Relaxed structures from a DFT study of Si substituting for Ti at the coherent interface of C54 TiSi2(001) with O-terminated α-quartz SiO2(0001)

They can include metastable forms and reference structures, such as a clean host or a free molecule. Learned potentials proposed many of the starting structures, and made any amorphous part.

A periodic cell (O36Si54Ti18), relaxed in r2SCAN with the first 18 atoms held:
108
Lattice="7.1153 4.1324 0 -7.1577 4.1324 0 -1.769 0.4366 24.2586" pbc="T T T"
Si -3.811 5.605 0.044
Si -1.422 1.471 0.061
Si 0.935 5.606 0.055
Si -5.928 4.084 0.247
Si -1.172 4.086 0.249
Si 3.59 4.079 0.243
Si -2.284 0.858 21.632
Si -4.676 4.954 21.62
Si 0.068 4.98 21.626
O -5.15 3.595 22.317
O -0.385 3.609 22.315
O -2.787 7.751 22.315
O -2.396 1.996 22.814
O -4.781 6.104 22.794
O -0.05 6.122 22.802
Ti -5.499 3.092 24.097
Ti -0.74 3.095 24.093
Ti -3.137 7.232 24.092
Ti -0.165 0.704 2.194
Si -2.558 2.1 2.245
Si 2.199 2.095 2.238
Ti -2.564 4.834 2.197
Ti 2.194 4.834 2.188
Si -0.202 6.233 2.239
Si -4.936 3.409 2.273
Si -0.179 3.408 2.275
Si 4.578 3.407 2.275
Si -0.145 2.093 4.378
Si -2.597 3.448 4.373
Si 2.168 3.446 4.354
Ti -4.945 4.837 4.379
Ti -0.192 4.842 4.377
Ti 4.566 4.84 4.384
Si -2.539 6.219 4.383
Si 2.223 6.22 4.371
Si -0.247 7.584 4.356
Si 0.991 1.399 6.487
Ti -1.363 2.785 6.524
Ti 3.392 2.797 6.508
Si -3.712 4.198 6.516
Si 1.046 4.186 6.476
Si 5.802 4.196 6.502
Si -1.409 5.52 6.506
Si 3.343 5.539 6.513
Ti 0.994 6.925 6.481
Ti 1.011 2.798 8.613
Si -6.132 4.196 8.592
Si 3.4 4.197 8.643
Si 1.005 5.545 8.581
Ti -1.4 6.93 8.623
Si -1.368 1.419 8.69
Ti -3.714 2.807 8.668
Si -1.352 4.187 8.657
Si -3.793 5.567 8.657
Si -0.074 6.182 10.637
Si -5.001 3.534 10.65
Si -0.105 3.584 10.71
Si 4.621 3.59 10.74
Si 2.121 2.018 10.757
Ti -2.516 4.941 10.806
Ti 2.184 4.872 10.821
Ti -0.116 0.668 10.867
Si -2.573 1.961 10.872
Si 3.263 2.973 12.48
Si -1.417 3.083 12.483
Si -5.239 3.902 12.934
O 2.412 4.388 12.987
O -2.165 4.517 12.997
O -6.852 4.558 13.019
O -0.775 2.612 13.925
O 1.661 6.71 13.889
O -3.136 6.752 13.902
Si -0.05 1.262 14.408
Si 2.305 5.313 14.351
Si -2.435 5.377 14.38
O 3.765 5.513 14.986
O -5.786 5.634 15.123
O -1.014 5.615 15.076
O -0.981 0.476 15.454
O 1.368 4.637 15.47
O -3.389 4.653 15.471
Si -4.797 4.95 16.218
Si -0.049 4.94 16.183
Si 4.706 4.907 16.155
O -5.362 3.544 16.741
O -0.606 3.535 16.723
O 4.153 3.522 16.743
O -2.342 1.799 17.399
O -4.716 5.923 17.491
O 0.042 5.919 17.458
Si -1.44 2.996 18
Si -3.821 7.143 18.044
Si 0.927 7.136 18.027
O -7.14 4.141 18.648
O -2.376 4.146 18.626
O 2.394 4.157 18.657
O -0.426 2.501 19.148
O -5.165 2.525 19.172
O -2.8 6.65 19.184
Si -7.053 5.266 19.817
Si -2.29 5.255 19.81
Si 2.466 5.279 19.828
O -3.139 1.336 20.343
O -5.541 5.439 20.336
O -0.781 5.438 20.328
O -3.163 4.818 21.085
O -7.925 4.859 21.103
O 1.589 4.857 21.106

A periodic cell (O36Si54Ti18), relaxed in r2SCAN with the first 18 atoms held:
108
Lattice="7.1153 4.1324 0 -7.1577 4.1324 0 -1.769 0.4366 24.2586" pbc="T T T"
Si -3.811 5.605 0.044
Si -1.422 1.471 0.061
Si 0.935 5.606 0.055
Si -5.928 4.084 0.247
Si -1.172 4.086 0.249
Si 3.59 4.079 0.243
Si -2.284 0.858 21.632
Si -4.676 4.954 21.62
Si 0.068 4.98 21.626
O -5.15 3.595 22.317
O -0.385 3.609 22.315
O -2.787 7.751 22.315
O -2.396 1.996 22.814
O -4.781 6.104 22.794
O -0.05 6.122 22.802
Ti -5.499 3.092 24.097
Ti -0.74 3.095 24.093
Ti -3.137 7.232 24.092
Ti -0.187 0.659 2.193
Si 2.179 2.052 2.237
Ti -2.589 4.791 2.193
Ti 2.166 4.792 2.186
Si -0.223 6.189 2.244
Si -2.581 2.05 2.25
Si -4.961 3.364 2.272
Si -0.205 3.362 2.273
Si 4.553 3.369 2.276
Si 2.121 3.393 4.344
Si -0.177 2.047 4.383
Si -2.62 3.388 4.36
Ti -4.984 4.788 4.378
Ti -0.229 4.792 4.382
Ti 4.535 4.783 4.399
Si -2.569 6.172 4.381
Si 2.187 6.167 4.376
Si -0.284 7.529 4.365
Si 0.923 1.303 6.485
Ti -1.424 2.692 6.533
Ti 3.338 2.736 6.493
Si -3.751 4.114 6.486
Si 0.995 4.109 6.482
Si 5.755 4.087 6.542
Si -1.472 5.444 6.517
Si 3.288 5.454 6.515
Ti 0.947 6.846 6.498
Si -4.068 5.488 8.509
Ti -3.724 2.72 8.639
Ti 0.888 2.713 8.625
Si -6.2 4.075 8.64
Si -1.295 4.097 8.641
Si 0.932 5.44 8.605
Si -1.43 1.286 8.719
Si 3.368 4.111 8.674
Ti -1.48 6.79 8.707
Si -2.873 4.776 10.374
Si -5.085 3.25 10.64
Si -0.038 6.108 10.702
Si 1.966 2.152 10.805
Si -2.581 1.783 10.918
Si 4.55 3.529 10.873
Si -0.092 3.568 10.866
Ti -7.259 4.659 10.93
Ti 2.171 4.794 10.857
Si -1.6 3.131 12.591
Ti -4.771 4.461 12.707
Si 3.287 2.901 12.756
O -6.803 4.641 12.926
O 2.498 4.404 13.048
O -2.541 4.342 13.322
O -4.93 2.837 13.768
O -0.746 2.619 13.914
O -2.851 6.876 14.068
Si 0.034 1.263 14.335
Si 2.522 5.515 14.308
Si -2.338 5.428 14.563
O 4.005 5.512 14.932
O -0.812 5.524 14.987
O -5.63 5.605 14.975
O -0.789 0.492 15.49
O 1.593 4.901 15.494
O -3.251 4.86 15.758
Si 4.875 4.937 16.155
Si 0.147 5.013 16.185
Si -4.768 5.069 16.262
O -0.364 3.603 16.77
O 4.281 3.596 16.811
O -5.305 3.668 16.809
O -2.188 1.892 17.347
O 0.076 6.03 17.433
O -4.822 6.137 17.457
Si -1.315 3.086 17.981
Si 3.35 3.117 18.044
Si 0.943 7.234 18.05
O -7.157 4.222 18.649
O -2.299 4.222 18.571
O 2.429 4.298 18.622
O -5.187 2.62 19.233
O -0.398 2.585 19.21
O -2.865 6.675 19.216
Si -7.054 5.323 19.837
Si -2.294 5.284 19.8
Si 2.466 5.361 19.841
O -0.795 5.477 20.35
O -3.138 1.38 20.363
O -5.541 5.464 20.352
O -3.172 4.794 21.059
O -7.925 4.872 21.111
O 1.586 4.869 21.095

A periodic cell (O36Si54Ti18), relaxed in r2SCAN with the first 18 atoms held:
108
Lattice="7.1153 4.1324 0 -7.1577 4.1324 0 -1.769 0.4366 24.2586" pbc="T T T"
Si -3.811 5.605 0.044
Si -1.422 1.471 0.061
Si 0.935 5.606 0.055
Si -5.928 4.084 0.247
Si -1.172 4.086 0.249
Si 3.59 4.079 0.243
Si -2.284 0.858 21.632
Si -4.676 4.954 21.62
Si 0.068 4.98 21.626
O -5.15 3.595 22.317
O -0.385 3.609 22.315
O -2.787 7.751 22.315
O -2.396 1.996 22.814
O -4.781 6.104 22.794
O -0.05 6.122 22.802
Ti -5.499 3.092 24.097
Ti -0.74 3.095 24.093
Ti -3.137 7.232 24.092
Ti -0.18 0.66 2.187
Si -2.57 2.058 2.236
Si 2.188 2.054 2.236
Ti -2.582 4.794 2.188
Ti 2.18 4.79 2.18
Si -0.213 6.181 2.238
Si -4.951 3.364 2.264
Si -0.19 3.371 2.271
Si 4.564 3.361 2.268
Si 2.171 3.394 4.344
Si -0.24 7.525 4.339
Si -0.144 2.037 4.364
Si -2.601 3.392 4.351
Ti -4.945 4.783 4.371
Ti -0.192 4.787 4.388
Ti 4.57 4.786 4.368
Si -2.536 6.164 4.382
Si 2.229 6.167 4.357
Si 0.969 1.301 6.477
Ti -1.376 2.72 6.494
Ti 3.378 2.71 6.5
Si -3.719 4.114 6.493
Si 1.04 4.075 6.486
Si 5.802 4.097 6.484
Si 3.334 5.442 6.484
Si -1.419 5.459 6.525
Ti 0.982 6.821 6.468
Si -1.548 1.294 8.546
Si -5.96 4.054 8.537
Ti -3.712 2.696 8.645
Ti 0.952 2.666 8.626
Si 3.392 4.096 8.646
Si 1.011 5.417 8.577
Si -3.785 5.466 8.621
Si -1.365 4.094 8.673
Ti -1.377 6.872 8.675
Si -0.119 0.748 10.388
Si 2.204 1.951 10.747
Si -0.094 5.923 10.666
Si -4.99 3.093 10.756
Si 4.362 3.313 10.758
Si -0.197 3.539 10.817
Ti 2.142 4.621 10.824
Ti -2.622 4.809 10.752
Si -2.791 1.877 10.972
Si -1.55 3.009 12.604
Si 2.962 2.827 12.799
Ti -5.186 4.41 12.787
O -2.441 4.418 13.046
O 2.325 4.374 13.101
O -6.972 4.55 13.245
O -4.905 2.834 13.813
O -2.932 6.871 13.884
O -0.85 2.64 14.041
Si 2.446 5.487 14.346
Si -2.398 5.43 14.388
Si -0.061 1.309 14.552
O 3.924 5.432 14.975
O -0.918 5.558 14.958
O -5.748 5.76 15.183
O -3.354 4.817 15.534
O 1.48 4.919 15.521
O -0.86 0.561 15.727
Si 0.018 5.032 16.173
Si 4.757 4.95 16.26
Si -4.776 5.043 16.275
O -5.321 3.62 16.77
O -0.501 3.62 16.757
O 4.198 3.573 16.856
O -2.364 1.932 17.429
O -0.017 6.05 17.422
O -4.711 5.981 17.574
Si -1.403 3.095 18.003
Si 0.917 7.217 18.024
Si 3.335 3.071 18.122
O -7.144 4.226 18.644
O -2.343 4.262 18.596
O 2.368 4.225 18.673
O -5.21 2.576 19.195
O -0.433 2.577 19.186
O -2.834 6.727 19.298
Si -7.057 5.328 19.827
Si -2.292 5.308 19.833
Si 2.451 5.34 19.846
O -0.779 5.47 20.344
O -3.149 1.371 20.36
O -5.544 5.473 20.355
O -3.164 4.8 21.087
O -7.927 4.878 21.103
O 1.593 4.879 21.123

A periodic cell (O36Si54Ti18), relaxed in r2SCAN with the first 18 atoms held:
108
Lattice="7.1153 4.1324 0 -7.1577 4.1324 0 -1.769 0.4366 24.2586" pbc="T T T"
Si -3.811 5.605 0.044
Si -1.422 1.471 0.061
Si 0.935 5.606 0.055
Si -5.928 4.084 0.247
Si -1.172 4.086 0.249
Si 3.59 4.079 0.243
Si -2.284 0.858 21.632
Si -4.676 4.954 21.62
Si 0.068 4.98 21.626
O -5.15 3.595 22.317
O -0.385 3.609 22.315
O -2.787 7.751 22.315
O -2.396 1.996 22.814
O -4.781 6.104 22.794
O -0.05 6.122 22.802
Ti -5.499 3.092 24.097
Ti -0.74 3.095 24.093
Ti -3.137 7.232 24.092
Ti -0.153 0.683 2.185
Si -2.553 2.078 2.231
Si 2.214 2.079 2.231
Ti -2.554 4.818 2.184
Ti 2.205 4.816 2.183
Si -0.188 6.217 2.234
Si -4.924 3.384 2.263
Si -0.16 3.389 2.26
Si 4.592 3.387 2.265
Si -0.08 2.058 4.349
Si -2.538 3.425 4.347
Si -0.17 7.551 4.347
Si 2.224 3.418 4.353
Ti -4.88 4.807 4.362
Ti -0.128 4.811 4.359
Ti 4.629 4.812 4.36
Si -2.483 6.195 4.368
Si 2.283 6.192 4.369
Si 1.07 1.353 6.457
Ti -1.287 2.742 6.475
Ti 3.462 2.756 6.51
Si -3.654 4.135 6.481
Si 5.854 4.139 6.466
Si 1.126 4.184 6.481
Si -1.325 5.467 6.474
Si 3.41 5.475 6.5
Ti 1.056 6.865 6.501
Ti 1.167 2.723 8.549
Si -1.254 1.323 8.584
Ti -3.574 2.743 8.613
Si -1.183 4.134 8.582
Si -6.025 4.168 8.59
Si -3.677 5.487 8.616
Ti -1.331 6.875 8.565
Si 3.447 4.19 8.715
Si 1.212 5.472 8.727
Si -4.943 3.341 10.608
Si -0.024 3.275 10.596
Si 4.762 3.624 10.736
Ti -2.483 4.719 10.675
Si -0.193 6.364 10.666
Si -2.266 2.053 10.774
Si -4.857 6.011 10.783
Ti -0.011 0.682 10.853
Si -0.06 4.819 12.267
Si 3.317 3.203 12.507
Si -1.744 3.354 12.758
Ti -5.045 4.312 12.792
O -6.983 4.726 12.915
O 2.614 4.572 13.046
O -2.979 4.293 13.491
O -5.266 2.797 13.858
O -3.124 6.804 13.904
O -1.082 2.557 14.021
Si -0.207 1.244 14.354
Si 2.338 5.497 14.364
Si -2.636 5.462 14.631
O -5.882 5.619 15.016
O -1.121 5.554 15.098
O 3.721 5.637 15.176
O -1.046 0.406 15.449
O 1.314 4.781 15.404
O -3.505 4.975 15.873
Si 4.681 4.897 16.224
Si -0.075 4.96 16.188
Si -5.039 5.094 16.32
O -0.566 3.534 16.75
O 4.064 3.516 16.773
O -5.521 3.65 16.793
O -2.24 1.738 17.493
O -0.018 5.935 17.474
O -5.073 6.127 17.548
Si -1.396 2.996 18.035
Si 3.208 3.043 18.068
Si 0.836 7.159 18.077
O -2.368 4.128 18.637
O -7.241 4.14 18.721
O 2.373 4.263 18.675
O -0.393 2.548 19.212
O -5.208 2.589 19.2
O -2.928 6.594 19.166
Si -2.312 5.248 19.809
Si -7.062 5.288 19.855
Si 2.46 5.356 19.855
O -5.536 5.43 20.336
O -0.802 5.46 20.337
O -3.136 1.375 20.356
O -3.162 4.802 21.099
O 1.593 4.891 21.123
O -7.915 4.881 21.15

A periodic cell (O36Si53Ti19), relaxed in r2SCAN with the first 18 atoms held:
108
Lattice="7.1153 4.1324 0 -7.1577 4.1324 0 -1.769 0.4366 24.2586" pbc="T T T"
Si -3.811 5.605 0.044
Si -1.422 1.471 0.061
Si 0.935 5.606 0.055
Si -5.928 4.084 0.247
Si -1.172 4.086 0.249
Si 3.59 4.079 0.243
Si -2.284 0.858 21.632
Si -4.676 4.954 21.62
Si 0.068 4.98 21.626
O -5.15 3.595 22.317
O -0.385 3.609 22.315
O -2.787 7.751 22.315
O -2.396 1.996 22.814
O -4.781 6.104 22.794
O -0.05 6.122 22.802
Ti -5.499 3.092 24.097
Ti -0.74 3.095 24.093
Ti -3.137 7.232 24.092
Ti -0.161 0.674 2.196
Si -2.554 2.071 2.246
Si 2.21 2.063 2.243
Ti -2.56 4.805 2.194
Ti 2.198 4.802 2.192
Si -0.194 6.199 2.243
Si -4.933 3.38 2.273
Si -0.173 3.378 2.273
Si 4.579 3.368 2.273
Si -0.093 2.055 4.386
Si -2.549 3.401 4.374
Si 2.211 3.398 4.371
Ti -4.894 4.794 4.39
Ti -0.137 4.794 4.382
Ti 4.617 4.795 4.372
Si -2.477 6.177 4.394
Si 2.27 6.181 4.38
Si -0.19 7.533 4.359
Si 1.043 1.327 6.51
Ti -1.303 2.732 6.543
Ti 3.45 2.714 6.536
Si -3.656 4.123 6.518
Si 1.111 4.138 6.514
Si 5.846 4.131 6.478
Si -1.344 5.413 6.532
Si 3.395 5.457 6.499
Ti 1.035 6.85 6.513
Si -1.238 1.312 8.65
Ti -3.616 2.71 8.626
Ti 1.152 2.685 8.626
Ti -1.365 6.871 8.578
Si -6.044 4.11 8.652
Si 3.464 4.168 8.659
Si -3.68 5.431 8.711
Si 1.164 5.456 8.675
Si -1.227 4.059 8.78
Si -4.993 3.104 10.649
Si -2.348 1.951 10.71
Si 0.605 3.805 10.688
Si -0.488 6.225 10.686
Si 4.651 3.623 10.756
Si -4.949 5.886 10.821
Ti -7.235 4.731 10.936
Ti -2.587 4.583 11.019
Si -0.9 2.989 12.24
Si 3.251 3.112 12.523
Ti 0.466 5.38 12.639
Ti -5.026 4.204 12.765
O -6.996 4.505 13.016
O -3.083 4.447 13.168
O 2.361 4.386 13.195
O -0.715 2.619 13.879
O 1.707 6.674 13.872
O -2.992 6.888 13.886
Si -0.027 1.235 14.367
Si -2.53 5.404 14.35
Si 2.442 5.394 14.508
O -0.897 5.381 14.672
O -5.636 5.497 14.922
O 3.906 5.604 15.077
O -0.852 0.561 15.579
O 1.461 4.734 15.615
O -3.232 4.927 15.728
Si -0.062 4.987 16.084
Si -4.763 5.03 16.238
Si 4.815 4.95 16.253
O -0.625 3.631 16.716
O -5.279 3.607 16.763
O 4.203 3.567 16.78
O -0.11 6.127 17.224
O -4.862 6.086 17.439
O -2.279 1.834 17.492
Si -1.401 3.071 18.03
Si 3.308 3.065 18.039
Si 0.875 7.197 17.958
O -7.155 4.229 18.585
O -2.376 4.187 18.643
O 2.392 4.23 18.637
O 1.82 6.644 19.137
O -0.358 2.591 19.159
O -2.867 6.657 19.189
Si -7.044 5.313 19.797
Si -2.301 5.291 19.831
Si 2.443 5.324 19.829
O -5.53 5.428 20.322
O -0.786 5.472 20.33
O -3.167 1.382 20.361
O -3.158 4.824 21.101
O -7.942 4.875 21.052
O 1.582 4.856 21.097

A periodic cell (O36Si54Ti18), relaxed in r2SCAN with the first 18 atoms held:
108
Lattice="7.1153 4.1324 0 -7.1577 4.1324 0 -1.769 0.4366 24.2586" pbc="T T T"
Si -3.811 5.605 0.044
Si -1.422 1.471 0.061
Si 0.935 5.606 0.055
Si -5.928 4.084 0.247
Si -1.172 4.086 0.249
Si 3.59 4.079 0.243
Si -2.284 0.858 21.632
Si -4.676 4.954 21.62
Si 0.068 4.98 21.626
O -5.15 3.595 22.317
O -0.385 3.609 22.315
O -2.787 7.751 22.315
O -2.396 1.996 22.814
O -4.781 6.104 22.794
O -0.05 6.122 22.802
Ti -5.499 3.092 24.097
Ti -0.74 3.095 24.093
Ti -3.137 7.232 24.092
Ti -0.186 0.687 2.204
Si 2.18 2.079 2.249
Ti -2.584 4.812 2.201
Ti 2.171 4.811 2.184
Si -0.226 6.205 2.242
Si -2.57 2.081 2.263
Si -4.957 3.394 2.279
Si -0.204 3.387 2.286
Si 4.555 3.393 2.285
Si -0.285 7.559 4.347
Si -0.205 2.083 4.411
Si -2.655 3.422 4.412
Si 2.122 3.435 4.357
Ti -4.99 4.818 4.397
Ti -0.229 4.821 4.399
Ti 4.513 4.827 4.417
Si -2.589 6.191 4.386
Si 2.201 6.202 4.369
Si 0.946 1.367 6.501
Ti 3.347 2.781 6.512
Si 0.992 4.126 6.506
Si 5.755 4.15 6.508
Si -1.486 5.466 6.507
Ti 0.922 6.869 6.463
Ti -1.44 2.739 6.611
Si -3.846 4.108 6.584
Si 3.228 5.538 6.577
Ti 1.009 2.74 8.649
Si -6.135 4.119 8.568
Si 1.077 5.513 8.617
Si -3.776 5.614 8.646
Ti -1.387 6.881 8.624
Si -1.213 1.235 8.735
Si 3.415 4.093 8.697
Si -1.086 4.303 8.661
Si -3.035 2.946 8.754
Si -4.797 3.192 10.439
Ti -2.587 4.729 10.701
Si -0.098 6.081 10.702
Si 2.193 1.938 10.75
Si 4.615 3.338 10.806
Si -0.088 3.611 10.813
Si -2.494 1.742 10.929
Ti -7.129 4.587 10.931
Ti 2.233 4.734 10.943
Si -1.428 2.998 12.544
Ti -4.835 4.35 12.648
Si 3.248 2.816 12.657
O -6.833 4.576 12.928
O 2.505 4.335 13.034
O -2.449 4.314 13.081
O -4.896 2.743 13.715
O -0.687 2.598 13.964
O -2.87 6.781 13.952
Si 0.069 1.208 14.341
Si 2.549 5.441 14.297
Si -2.308 5.341 14.413
O 4.036 5.435 14.906
O -5.575 5.52 14.927
O -0.796 5.46 14.889
O -7.907 4.589 15.51
O 1.603 4.856 15.481
O -3.208 4.727 15.601
Si 0.138 4.989 16.13
Si 4.905 4.904 16.151
Si -4.69 4.983 16.197
O -0.37 3.594 16.749
O -5.248 3.606 16.778
O 4.316 3.561 16.798
O -2.187 1.876 17.325
O 0.052 6.04 17.35
O -4.727 6.059 17.387
Si -1.312 3.069 17.963
Si 3.378 3.071 18.02
Si 0.955 7.202 18.005
O -7.122 4.205 18.617
O -2.297 4.199 18.563
O 2.433 4.229 18.609
O -5.198 2.554 19.189
O -0.387 2.56 19.18
O -2.848 6.652 19.207
Si -7.046 5.3 19.816
Si -2.289 5.261 19.796
Si 2.464 5.309 19.821
O -5.537 5.45 20.342
O -0.791 5.461 20.341
O -3.146 1.357 20.354
O -3.173 4.783 21.055
O 1.582 4.848 21.084
O -7.931 4.862 21.086

A periodic cell (O36Si54Ti18), relaxed in r2SCAN with the first 18 atoms held:
108
Lattice="7.1153 4.1324 0 -7.1577 4.1324 0 -1.769 0.4366 24.2586" pbc="T T T"
Si -3.811 5.605 0.044
Si -1.422 1.471 0.061
Si 0.935 5.606 0.055
Si -5.928 4.084 0.247
Si -1.172 4.086 0.249
Si 3.59 4.079 0.243
Si -2.284 0.858 21.632
Si -4.676 4.954 21.62
Si 0.068 4.98 21.626
O -5.15 3.595 22.317
O -0.385 3.609 22.315
O -2.787 7.751 22.315
O -2.396 1.996 22.814
O -4.781 6.104 22.794
O -0.05 6.122 22.802
Ti -5.499 3.092 24.097
Ti -0.74 3.095 24.093
Ti -3.137 7.232 24.092
Ti -0.165 0.691 2.198
Si -2.558 2.085 2.249
Si 2.21 2.071 2.233
Ti -2.559 4.824 2.211
Ti 2.196 4.826 2.188
Si -0.192 6.229 2.238
Si -4.933 3.409 2.279
Si -0.176 3.395 2.277
Si 4.58 3.393 2.278
Si 2.186 3.409 4.339
Si -0.093 2.087 4.396
Si -2.544 3.415 4.381
Ti -4.916 4.83 4.406
Ti -0.178 4.827 4.381
Ti 4.605 4.821 4.395
Si -2.508 6.217 4.405
Si 2.243 6.208 4.369
Si -0.234 7.568 4.372
Si 1.119 4.271 6.406
Si 0.967 1.314 6.534
Ti 3.39 2.748 6.534
Si -3.675 4.13 6.505
Si -1.373 5.476 6.542
Si 3.391 5.506 6.495
Ti 1.023 6.922 6.519
Ti -1.307 2.739 6.577
Si 5.829 4.169 6.555
Si 1.428 2.937 8.369
Ti -3.697 2.702 8.649
Si 3.635 4.213 8.613
Si -3.635 5.406 8.609
Si 1.028 5.581 8.589
Si -1.399 4.102 8.736
Ti -1.354 6.85 8.688
Si -1.375 1.346 8.802
Si -6.105 4.04 8.757
Si 2.013 1.877 10.692
Si -5.038 3.101 10.738
Ti 2.101 4.55 10.686
Si -0.114 5.812 10.686
Si -0.206 3.288 10.763
Si 4.444 3.336 10.752
Ti -2.712 4.694 10.818
Si -2.729 1.775 10.924
Ti -7.329 4.618 10.986
Si 3.089 2.825 12.631
Si -1.633 2.999 12.552
Ti -5.024 4.379 12.777
O 2.359 4.337 12.982
O -7.014 4.584 12.973
O -2.619 4.34 13.125
O -5.046 2.757 13.796
O -2.989 6.816 13.914
O -0.864 2.613 13.964
Si 2.406 5.411 14.265
Si -0.099 1.241 14.376
Si -2.44 5.391 14.428
O 3.886 5.412 14.908
O -5.729 5.538 14.947
O -0.933 5.497 14.923
O 1.463 4.793 15.438
O -0.89 0.475 15.544
O -3.346 4.782 15.612
Si 0.02 4.96 16.124
Si 4.75 4.893 16.159
Si -4.829 4.991 16.211
O -0.5 3.555 16.715
O 4.19 3.528 16.785
O -5.36 3.591 16.76
O -2.322 1.851 17.35
O -4.85 6.037 17.429
O 0.001 5.977 17.378
Si -1.394 3.022 17.962
Si 3.297 3.03 18.037
Si 0.9 7.155 18.011
O -2.341 4.165 18.59
O 2.383 4.197 18.647
O -7.169 4.147 18.652
O -0.42 2.511 19.14
O -2.878 6.62 19.188
O 1.911 6.667 19.167
Si -2.299 5.247 19.8
Si -7.058 5.275 19.814
Si 2.458 5.303 19.827
O -3.146 1.347 20.348
O -5.544 5.437 20.336
O -0.794 5.45 20.334
O -3.169 4.789 21.074
O -7.927 4.869 21.103
O 1.587 4.864 21.104

A periodic cell (O36Si54Ti18), relaxed in r2SCAN with the first 18 atoms held:
108
Lattice="7.1153 4.1324 0 -7.1577 4.1324 0 -1.769 0.4366 24.2586" pbc="T T T"
Si -3.811 5.605 0.044
Si -1.422 1.471 0.061
Si 0.935 5.606 0.055
Si -5.928 4.084 0.247
Si -1.172 4.086 0.249
Si 3.59 4.079 0.243
Si -2.284 0.858 21.632
Si -4.676 4.954 21.62
Si 0.068 4.98 21.626
O -5.15 3.595 22.317
O -0.385 3.609 22.315
O -2.787 7.751 22.315
O -2.396 1.996 22.814
O -4.781 6.104 22.794
O -0.05 6.122 22.802
Ti -5.499 3.092 24.097
Ti -0.74 3.095 24.093
Ti -3.137 7.232 24.092
Ti -0.153 0.716 2.2
Si -2.55 2.113 2.246
Si 2.211 2.11 2.24
Ti -2.555 4.849 2.199
Ti 2.204 4.847 2.195
Si -0.192 6.245 2.244
Si -4.928 3.421 2.278
Si -0.17 3.421 2.279
Si 4.587 3.421 2.278
Si -0.117 2.105 4.386
Si -2.578 3.465 4.372
Si 2.179 3.464 4.369
Ti -4.927 4.856 4.384
Ti -0.169 4.855 4.385
Ti 4.589 4.855 4.384
Si -2.518 6.237 4.386
Si 2.24 6.236 4.385
Si -0.22 7.597 4.372
Si 1.015 1.417 6.515
Ti -1.338 2.814 6.516
Ti 3.42 2.813 6.515
Si -3.685 4.219 6.507
Si 1.073 4.218 6.508
Si 5.83 4.219 6.508
Si -1.385 5.55 6.515
Si 3.372 5.549 6.514
Ti 1.021 6.945 6.515
Ti -3.695 2.826 8.646
Ti 1.063 2.826 8.647
Si -6.071 4.207 8.643
Si -1.314 4.208 8.643
Si 3.445 4.207 8.642
Ti -1.335 6.959 8.647
Si -1.332 1.46 8.659
Si -3.731 5.591 8.658
Si 1.026 5.592 8.659
Si -4.852 3.614 10.722
Si -0.098 3.613 10.724
Si 4.663 3.61 10.723
Ti -0.112 0.762 10.799
Si -2.546 2.007 10.796
Si 2.215 2.009 10.796
Ti -2.513 4.895 10.802
Ti 2.245 4.888 10.799
Si -0.186 6.136 10.798
Si -1.418 3.04 12.464
Si 3.346 3.041 12.463
Si 0.946 7.173 12.463
O -7.061 4.392 13.003
O -2.309 4.39 13.008
O 2.455 4.392 13.006
O -0.771 2.534 13.886
O -3.168 6.67 13.888
O 1.595 6.671 13.887
Si -0.063 1.164 14.368
Si -2.464 5.297 14.372
Si 2.299 5.299 14.37
O -5.767 5.537 15.003
O -1.009 5.534 15.004
O 3.751 5.535 15.008
O -0.987 0.464 15.487
O -3.389 4.604 15.494
O 1.372 4.603 15.488
Si -4.829 4.904 16.167
Si -0.066 4.9 16.164
Si 4.692 4.897 16.167
O -5.401 3.511 16.719
O -0.632 3.503 16.713
O 4.121 3.505 16.721
O -2.358 1.767 17.426
O -4.772 5.909 17.425
O -0.008 5.902 17.424
Si -1.447 2.966 18.003
Si -3.858 7.102 18.01
Si 0.898 7.102 18.008
O -2.379 4.109 18.643
O -7.152 4.106 18.657
O 2.375 4.114 18.658
O -0.413 2.478 19.136
O -2.83 6.604 19.144
O 1.933 6.613 19.139
Si -7.052 5.243 19.812
Si -2.295 5.238 19.805
Si 2.461 5.25 19.815
O -5.538 5.42 20.328
O -0.787 5.439 20.328
O 3.969 5.451 20.339
O -3.161 4.818 21.093
O -7.926 4.858 21.105
O 1.586 4.85 21.102
